Relaxed structures from a DFT study of the reaction SiH2CH3* + H* → SiH2* + CH4(g) (elimination from an adsorbed fragment; the group's CH3 leaves with the other site's H) at the two atoms of one dimer (Ge-SiH2CH3 and Ge-H) on otherwise H-covered Si(001)-2×1

They can include metastable forms and reference structures, such as a clean host or a free molecule. Learned potentials proposed many of the starting structures, and made any amorphous part.

A slab (Ge2H48Si111), relaxed in r2SCAN+rVV10 with the first 64 atoms held:
161
Lattice="15.3748 0 0 0 15.3748 0 0 0 27.5" pbc="T T F"
H 1.922 0.789 6
H 5.766 0.789 6
H 9.609 0.789 6
H 13.453 0.789 6
H 1.922 3.055 6
H 5.766 3.055 6
H 9.609 3.055 6
H 13.453 3.055 6
H 1.922 4.633 6
H 5.766 4.633 6
H 9.609 4.633 6
H 13.453 4.633 6
H 1.922 6.899 6
H 5.766 6.899 6
H 9.609 6.899 6
H 13.453 6.899 6
H 1.922 8.476 6
H 5.766 8.476 6
H 9.609 8.476 6
H 13.453 8.476 6
H 1.922 10.742 6
H 5.766 10.742 6
H 9.609 10.742 6
H 13.453 10.742 6
H 1.922 12.32 6
H 5.766 12.32 6
H 9.609 12.32 6
H 13.453 12.32 6
H 1.922 14.586 6
H 5.766 14.586 6
H 9.609 14.586 6
H 13.453 14.586 6
Si 1.922 1.922 6.968
Si 5.766 1.922 6.968
Si 9.609 1.922 6.968
Si 13.453 1.922 6.968
Si 1.922 5.766 6.968
Si 5.766 5.766 6.968
Si 9.609 5.766 6.968
Si 13.453 5.766 6.968
Si 1.922 9.609 6.968
Si 5.766 9.609 6.968
Si 9.609 9.609 6.968
Si 13.453 9.609 6.968
Si 1.922 13.453 6.968
Si 5.766 13.453 6.968
Si 9.609 13.453 6.968
Si 13.453 13.453 6.968
Si 0 1.922 8.327
Si 3.844 1.922 8.327
Si 7.687 1.922 8.327
Si 11.531 1.922 8.327
Si 0 5.766 8.327
Si 3.844 5.766 8.327
Si 7.687 5.766 8.327
Si 11.531 5.766 8.327
Si 0 9.609 8.327
Si 3.844 9.609 8.327
Si 7.687 9.609 8.327
Si 11.531 9.609 8.327
Si 0 13.453 8.327
Si 3.844 13.453 8.327
Si 7.687 13.453 8.327
Si 11.531 13.453 8.327
Si 7.657 0 9.682
Si 11.574 -0.001 9.676
Si 15.349 0 9.68
Si 3.852 3.838 9.673
Si 7.652 3.847 9.689
Si 15.324 3.844 9.683
Si 11.531 3.856 9.705
Si 3.874 7.686 9.687
Si 7.656 7.686 9.687
Si 11.56 7.681 9.693
Si 15.338 7.686 9.683
Si 3.892 11.528 9.688
Si 7.667 11.53 9.687
Si 11.583 11.537 9.67
Si 15.359 11.534 9.677
Si 3.879 15.372 9.683
Si 9.619 0.013 10.941
Si 9.636 11.555 10.941
Si 1.904 3.838 10.955
Si 9.575 3.907 11.021
Si 1.918 7.685 10.958
Si 9.6 7.707 10.977
Si 1.937 11.526 10.958
Si 1.926 15.37 10.958
Si 13.462 0.005 11.116
Si 5.741 3.806 11.095
Si 13.434 3.852 11.127
Si 5.768 7.672 11.129
Si 13.454 7.688 11.129
Si 5.783 11.507 11.14
Si 13.473 11.544 11.105
Si 5.767 15.354 11.123
Si 1.919 1.917 12.273
Si 9.621 1.93 12.258
Si 1.89 5.759 12.269
Si 1.94 9.605 12.276
Si 9.691 9.644 12.253
Si 1.934 13.448 12.274
Si 9.63 13.47 12.262
Si 9.591 5.852 12.392
Si 5.757 1.9 12.52
Si 13.456 1.923 12.517
Si 5.702 5.715 12.483
Si 13.413 5.765 12.538
Si 13.47 9.633 12.496
Si 5.778 13.435 12.534
Si 13.469 13.46 12.512
Si 5.785 9.577 12.556
Si 7.804 1.853 13.732
Si 0.111 9.615 13.745
Si 7.878 9.649 13.718
Si 0.106 1.916 13.765
Si 3.731 1.914 13.768
Si 11.43 1.929 13.755
Si 7.664 5.633 13.818
Si 0.076 5.757 13.761
Si 3.697 5.754 13.763
Si 11.419 5.854 13.849
Si 3.742 9.594 13.79
Si 11.486 9.576 13.765
Si 0.118 13.449 13.762
Si 3.744 13.444 13.771
Si 7.822 13.438 13.758
Si 11.445 13.468 13.752
Si 10.833 0.007 14.978
Si 8.439 3.723 14.974
Si 0.701 3.84 14.985
Si 3.11 3.833 14.987
Si 10.843 3.855 14.972
Si 0.672 7.687 14.967
Si 3.072 7.674 14.987
Si 0.72 11.525 14.981
Si 3.128 11.525 14.993
Si 8.481 11.539 14.976
Si 10.888 11.527 14.951
Si 8.426 15.344 14.983
Si 0.719 15.369 14.984
Si 3.127 15.367 14.988
Ge 8.868 7.964 15.124
Ge 11.314 7.763 15.412
H 5.762 7.545 15.611
Si 7.031 6.813 15.828
H 3.662 0 16.382
H 11.369 0.009 16.371
H 7.909 3.689 16.367
H 0.167 3.835 16.379
H 3.652 3.847 16.379
H 11.331 3.806 16.383
H 0.139 7.696 16.362
H 3.553 7.656 16.399
H 0.18 11.522 16.373
H 3.659 11.532 16.389
H 7.928 11.511 16.363
H 11.409 11.547 16.351
H 0.183 15.366 16.378
H 7.879 15.365 16.372
H 6.936 5.859 16.956
